Relaxed point defects in Lu2Si2O7 (C2/m)

Each is one defect in a periodic cell, named by the atoms that it adds and removes. Nearby atoms may have rearranged, and its site needn't be the most stable one. Unless it was free, the lattice is the bulk crystal's, which may come from another functional.

One interstitial F atom (FLu12O42Si12, charge -1), loosely relaxed in r2SCAN:
67
Lattice="1.9682 0 -9.2475 0.9841 -8.8304 -4.6237 -10.1368 -4.4152 0.0133" pbc="T T T"
O -5.839 -11.945 -12.853
O -2.359 -10.198 -12.907
O 0.076 -8.879 -12.572
Si -2.692 -8.903 -11.969
O -4.279 -9.001 -11.566
Si -5.849 -8.867 -11.161
Si 0.853 -8.89 -11.15
O 1.432 -4.393 -10.555
O -1.911 -8.877 -10.549
O -6.232 -10.204 -10.309
O -6.115 -7.532 -10.258
O 0.607 -7.522 -10.283
O -2.9 -5.868 -10.34
Lu -4.788 -11.519 -9.287
Lu -1.414 -7.135 -9.313
Lu 1.954 -6.124 -9.252
Lu -8.147 -7.138 -9.231
Lu -4.797 -6.099 -9.229
O -3.638 -9.952 -8.345
O -0.053 -5.727 -8.281
O -0.024 -3.062 -8.264
O -6.712 -11.848 -8.229
O -3.354 -7.346 -8.183
O -6.772 -5.785 -8.201
O -7.634 -8.847 -7.915
O -0.899 -8.757 -7.904
O -4.296 -4.419 -7.876
Si -0.335 -4.397 -7.373
Si -3.746 -8.682 -7.343
Si -7.113 -4.45 -7.329
O 1.488 -8.556 -7.027
O -5.291 -8.537 -6.857
O -1.894 -4.411 -6.923
O 1.46 -0.116 -6.909
Si -6.857 -8.764 -6.494
Si -0.054 -8.691 -6.522
Si -3.458 -4.403 -6.485
O -2.906 -8.759 -5.957
O 0.512 -4.409 -5.985
O -6.29 -4.422 -5.932
O -0.432 -7.359 -5.672
O -7.063 -10.123 -5.613
O -7.23 -7.44 -5.614
O -3.757 -5.726 -5.573
O -3.759 -3.059 -5.607
O -0.459 -1.352 -5.583
Lu -5.741 -11.571 -4.578
Lu -9.117 -10.507 -4.633
Lu -2.395 -7.132 -4.551
Lu -5.779 -6.108 -4.61
Lu 0.943 -2.708 -4.626
Lu -2.458 -1.717 -4.406
O -1.029 -3.254 -3.697
O -4.436 -7.534 -3.591
O -7.813 -5.706 -3.583
O -0.89 -5.866 -3.547
O -8.617 -8.807 -3.318
O -5.253 -4.381 -3.316
Si -1.324 -4.525 -2.72
Si -8.056 -4.341 -2.724
O -2.89 -4.862 -2.331
F -2.898 -2.315 -2.31
Si -4.448 -4.519 -1.914
O -7.3 -4.397 -1.295
O -4.752 -3.262 -0.916
O -1.143 -1.143 -0.911
Lu -3.316 -1.723 -0.213

One interstitial F atom (FLu12O42Si12, charge +1), loosely relaxed in r2SCAN:
67
Lattice="1.9682 0 -9.2475 0.9841 -8.8304 -4.6237 -10.1368 -4.4152 0.0133" pbc="T T T"
O -5.757 -11.852 -12.884
O -2.401 -10.163 -12.814
O 0.096 -8.783 -12.593
Si -2.704 -8.794 -11.98
O -7.646 -13.158 -11.619
O -4.272 -8.773 -11.555
Si -5.849 -8.789 -11.162
Si 0.933 -8.777 -11.206
O -1.881 -8.801 -10.582
O 1.466 -4.367 -10.594
O -2.777 -5.917 -10.388
O -6.144 -10.122 -10.258
O 0.611 -7.464 -10.29
O -6.167 -7.448 -10.285
Lu -4.842 -11.552 -9.264
Lu -1.357 -7.133 -9.255
Lu -4.799 -6.05 -9.295
Lu 1.965 -6.057 -9.281
Lu 1.961 -2.661 -9.284
Lu -1.43 -1.615 -9.289
O -6.814 -11.897 -8.269
F -3.428 -9.903 -8.347
O -6.768 -5.705 -8.254
O -0.065 -5.675 -8.265
O -0.034 -3.002 -8.266
O -3.369 -7.352 -8.244
O -0.921 -8.882 -7.984
O -7.659 -8.784 -7.972
O -4.261 -4.373 -7.935
Si -7.056 -4.357 -7.383
Si -0.327 -4.33 -7.367
Si -3.713 -8.589 -7.301
O -5.273 -8.722 -7.01
O -1.882 -4.252 -6.869
Si -6.857 -8.783 -6.573
Si -0.096 -8.828 -6.577
Si -3.472 -4.343 -6.521
O -4.098 -11.025 -6.181
O -2.843 -8.686 -5.979
O -6.27 -4.362 -5.958
O 0.528 -4.365 -5.988
O -7.111 -10.121 -5.693
O -0.367 -7.461 -5.727
O -7.139 -7.449 -5.687
O -3.746 -5.703 -5.656
O -0.313 -1.308 -5.707
O -3.803 -3.022 -5.59
Lu -2.245 -1.694 -4.789
Lu -5.753 -11.497 -4.651
Lu -9.1 -10.504 -4.691
Lu -5.754 -6.112 -4.685
Lu -9.091 -7.115 -4.626
Lu -2.339 -7.043 -4.614
O -4.368 -7.475 -3.653
O -0.987 -3.066 -3.655
O -0.886 -5.752 -3.64
O -7.717 -5.736 -3.628
O -8.615 -8.812 -3.326
O -5.256 -4.409 -3.347
Si -1.234 -4.417 -2.782
Si -8.064 -4.406 -2.748
O -2.836 -4.565 -2.467
O 0.497 -0.049 -2.359
Si -4.377 -4.645 -2.039
O -7.234 -4.367 -1.354
O -1.413 -1.313 -1.055
O -4.604 -3.434 -0.866

One interstitial F atom (FLu12O42Si12, atomic moments summing to 0.9 μB), loosely relaxed in r2SCAN:
67
Lattice="1.9682 0 -9.2475 0.9841 -8.8304 -4.6237 -10.1368 -4.4152 0.0133" pbc="T T T"
O -5.884 -12.12 -12.914
O -2.4 -10.176 -12.802
O 0.171 -8.817 -12.565
Si -2.694 -8.818 -11.943
O -4.284 -8.72 -11.614
Si -5.848 -8.804 -11.161
Si 0.846 -8.665 -11.109
O 2.201 -7.683 -11.031
O 1.488 -4.404 -10.568
O -1.94 -8.814 -10.508
O -6.183 -7.459 -10.318
O 0.246 -7.333 -10.327
O -2.684 -5.71 -10.258
O -6.059 -10.118 -10.234
Lu -4.699 -6.166 -9.373
Lu -4.784 -11.583 -9.254
Lu -8.149 -10.563 -9.309
Lu -8.121 -7.162 -9.168
Lu -1.372 -1.711 -9.225
Lu -1.49 -7.108 -9.083
O -6.761 -11.899 -8.211
O -3.387 -10.223 -8.225
O -3.489 -7.554 -8.19
O -6.473 -5.98 -8.219
O 0.038 -5.819 -8.184
O -0.048 -3.137 -8.21
O -7.642 -8.889 -7.91
O -0.906 -8.857 -7.891
O -4.3 -4.429 -7.936
F -8.514 -5.298 -7.382
Si -6.933 -4.652 -7.43
Si -3.728 -8.913 -7.309
Si -0.305 -4.481 -7.327
O -1.903 -4.575 -6.977
O -5.279 -9.034 -6.849
Si -6.862 -8.914 -6.491
Si -0.069 -8.856 -6.501
Si -3.469 -4.46 -6.542
O -2.883 -8.862 -5.927
O -6.395 -4.494 -5.929
O 0.465 -4.432 -5.905
O -3.737 -3.115 -5.655
O -7.213 -10.22 -5.572
O -7.116 -7.549 -5.625
O -0.392 -7.513 -5.628
O -3.814 -5.781 -5.649
O -0.288 -1.172 -5.572
Lu -5.76 -11.556 -4.622
Lu -9.12 -7.125 -4.628
Lu -2.39 -7.129 -4.643
Lu -5.758 -6.167 -4.581
Lu 0.953 -6.153 -4.554
Lu -2.382 -1.68 -4.616
O -4.325 -7.498 -3.592
O -7.745 -5.758 -3.589
O -1.089 -5.679 -3.638
O -0.95 -3.019 -3.62
O -8.649 -8.854 -3.301
O -5.238 -4.437 -3.303
Si -8.053 -4.41 -2.716
Si -1.296 -4.344 -2.724
O -9.626 -4.414 -2.305
O -2.86 -4.2 -2.307
Si -4.421 -4.361 -1.902
O -7.228 -4.413 -1.321
O -4.78 -3.045 -1.002
O -1.327 -1.361 -0.983

One Si vacancy (Lu16O56Si15), relaxed in r2SCAN:
87
Lattice="4.7896 0 9.2386 6.7578 8.8304 -0.0089 -18.3053 0 -9.2209" pbc="T T T"
O -16.897 1.238 -8.524
O -17.254 0.071 -7.76
Si -13.839 4.407 -7.335
Si -13.679 0.02 -6.495
Si -10.199 4.412 -6.526
O -13.014 4.477 -5.941
O -14.015 1.353 -5.598
O -10.534 3.085 -5.638
O -10.42 5.752 -5.636
O -7.299 7.516 -5.623
Lu -9.156 1.678 -4.614
Lu -12.504 2.822 -4.602
Lu -5.799 6.075 -4.647
Lu -9.14 7.002 -4.459
O -11.176 1.372 -3.61
O -7.752 3.043 -3.575
O -7.744 5.708 -3.577
O -4.536 7.519 -3.617
O -5.263 4.398 -3.296
O -1.895 8.822 -3.3
Si -11.486 0.042 -2.717
Si -8.052 4.368 -2.682
O -6.24 0.001 -2.389
O -9.627 4.43 -2.304
O -2.878 4.561 -2.339
O -13.037 0.119 -2.239
Si -7.798 0.002 -1.915
Si -4.448 4.448 -1.884
O -10.566 0.009 -1.381
O -7.234 4.415 -1.29
O -0.492 4.464 -1.301
O -3.895 0.028 -1.244
O -1.457 1.387 -1.083
O -8.17 7.499 -1.073
O -8.063 1.346 -1.019
O -11.5 3.109 -1.025
O -4.685 3.102 -0.986
O -4.766 5.779 -0.984
O 2.027 5.773 -0.978
O -1.323 7.519 -0.991
Lu -10.078 1.713 -0.062
Lu -0.012 2.714 -0.078
Lu -6.71 2.737 0.028
Lu 0.035 6.124 0.036
Lu -6.787 6.161 0.01
Lu -3.34 7.177 -0.029
Lu -3.353 1.686 0.102
Lu 3.391 7.165 0.068
O -5.39 7.706 0.725
O -8.711 3.058 1.041
O -1.938 3.082 0.994
O 4.748 5.721 0.962
O -5.38 1.336 1.078
O -1.986 5.771 1.053
O 1.385 7.518 1.065
O -9.686 0.036 1.337
O -2.592 0.002 1.338
O 0.509 4.376 1.305
O -6.239 4.465 1.32
Si -2.271 4.398 1.891
Si -5.729 0.008 1.965
O -3.851 4.31 2.26
O 2.894 4.342 2.305
O -0.557 8.809 2.341
Si 1.318 4.364 2.707
Si 4.717 8.637 2.872
O 6.211 8.17 3.232
O -1.495 4.359 3.317
O -4.963 0.016 3.376
O 3.961 7.291 3.449
O 1.026 3.008 3.581
O 0.984 5.685 3.61
O -2.379 1.238 3.657
Lu 5.77 6.341 4.426
Lu -0.985 2.63 4.621
Lu 2.292 7.091 4.689
Lu 2.45 1.849 4.751
O 0.474 1.317 5.653
O 3.776 3.186 5.653
O 3.83 5.866 5.669
O 7.258 7.432 5.756
O 2.914 0.023 5.874
O 6.296 4.496 5.904
Si 3.504 4.545 6.535
Si 6.908 8.813 6.545
Si 3.684 0.034 7.319
Si 7.091 4.466 7.317
